Relaxed point defects in Y2O2Se (P-3m1)

Each is one defect in a periodic cell, named by the atoms that it adds and removes. Nearby atoms may have rearranged, and its site needn't be the most stable one. Unless it was free, the lattice is the bulk crystal's, which may come from another functional.

Ca in place of one Y atom (CaO38Se19Y37, charge -1), relaxed in r2SCAN:
95
Lattice="9.5813 -3.3191 -6.8038 -1.9163 9.9572 -6.8038 11.4976 0 6.8038" pbc="T T T"
Y 9.58 5.549 -11.629
O 7.665 4.424 -11.065
O 7.666 2.215 -9.363
O 13.408 5.534 -9.362
O 5.756 5.515 -9.347
O 9.572 5.518 -9.348
Y 9.581 1.102 -8.78
Y 7.666 4.423 -8.789
Y 11.488 4.43 -8.793
Y 5.762 7.752 -8.819
Se 7.647 0.01 -6.833
Se 11.516 0.011 -6.83
Se 5.75 3.318 -6.808
Se 9.583 3.321 -6.818
Se 13.412 3.324 -6.814
Se 3.835 6.642 -6.809
Se 7.665 6.634 -6.799
Se 11.495 6.642 -6.81
Se 15.323 6.637 -6.825
Ca 9.582 -1.105 -4.867
Y 5.764 -1.115 -4.825
Y 13.4 -1.111 -4.824
Y 3.84 2.209 -4.824
Y 7.68 2.204 -4.823
Y 11.488 2.207 -4.824
Y 15.328 2.212 -4.828
Y 1.916 5.535 -4.827
Y 5.751 5.529 -4.83
Y 9.58 5.531 -4.83
Y 13.415 5.531 -4.831
Y 17.246 5.544 -4.826
Y 3.829 8.854 -4.832
Y 7.665 8.852 -4.831
O 5.75 1.106 -4.259
O 13.418 1.111 -4.258
O 17.248 1.108 -4.263
O 3.832 4.425 -4.26
O 7.666 4.427 -4.258
O 11.499 4.431 -4.26
O 15.327 4.424 -4.261
O 1.918 7.746 -4.264
O 5.745 7.744 -4.263
O 9.583 7.745 -4.26
O 13.415 7.74 -4.263
O 7.58 -2.265 -4.247
O 11.584 -2.26 -4.245
O 9.584 1.208 -4.243
O 17.24 -1.107 -2.56
O 3.835 2.214 -2.556
O 15.334 2.217 -2.553
O 1.915 5.539 -2.558
O 5.749 5.534 -2.555
O 9.582 5.527 -2.553
O 13.42 5.532 -2.555
O 7.66 8.847 -2.56
O 11.502 8.849 -2.558
O 5.739 -1.092 -2.545
O 9.582 -1.103 -2.513
O 13.425 -1.087 -2.541
O 7.647 2.216 -2.542
O 11.52 2.22 -2.541
Y 11.485 -2.202 -2.013
Y 15.325 -2.207 -1.989
Y 1.913 1.111 -1.975
Y 5.745 1.108 -1.984
Y 9.583 1.096 -2.012
Y 13.419 1.111 -1.982
Y 17.253 1.104 -1.983
Y 3.826 4.426 -1.982
Y 7.662 4.42 -1.985
Y 11.502 4.425 -1.987
Y 15.339 4.428 -1.986
Y 5.744 7.748 -1.99
Y 9.582 7.748 -1.984
Y 13.419 7.75 -1.989
Se 3.833 -0.001 -0.016
Se 7.662 0.003 0.004
Se 11.503 0.007 0.008
Se 15.333 0.001 -0.005
Se 5.749 3.322 -0.004
Se 9.587 3.317 -0.004
Se 13.418 3.319 0.001
Se 7.662 6.636 -0.01
Se 11.501 6.636 -0.009
Se 9.579 9.935 -0.032
Y 13.418 -1.105 1.976
Y 7.663 2.21 1.974
Y 11.5 2.211 1.979
Y 9.584 5.537 1.975
O 5.747 1.105 2.542
O 9.582 1.109 2.545
O 13.418 1.108 2.548
O 11.498 4.426 2.545
O 11.497 2.213 4.246
Y 9.582 1.109 4.825
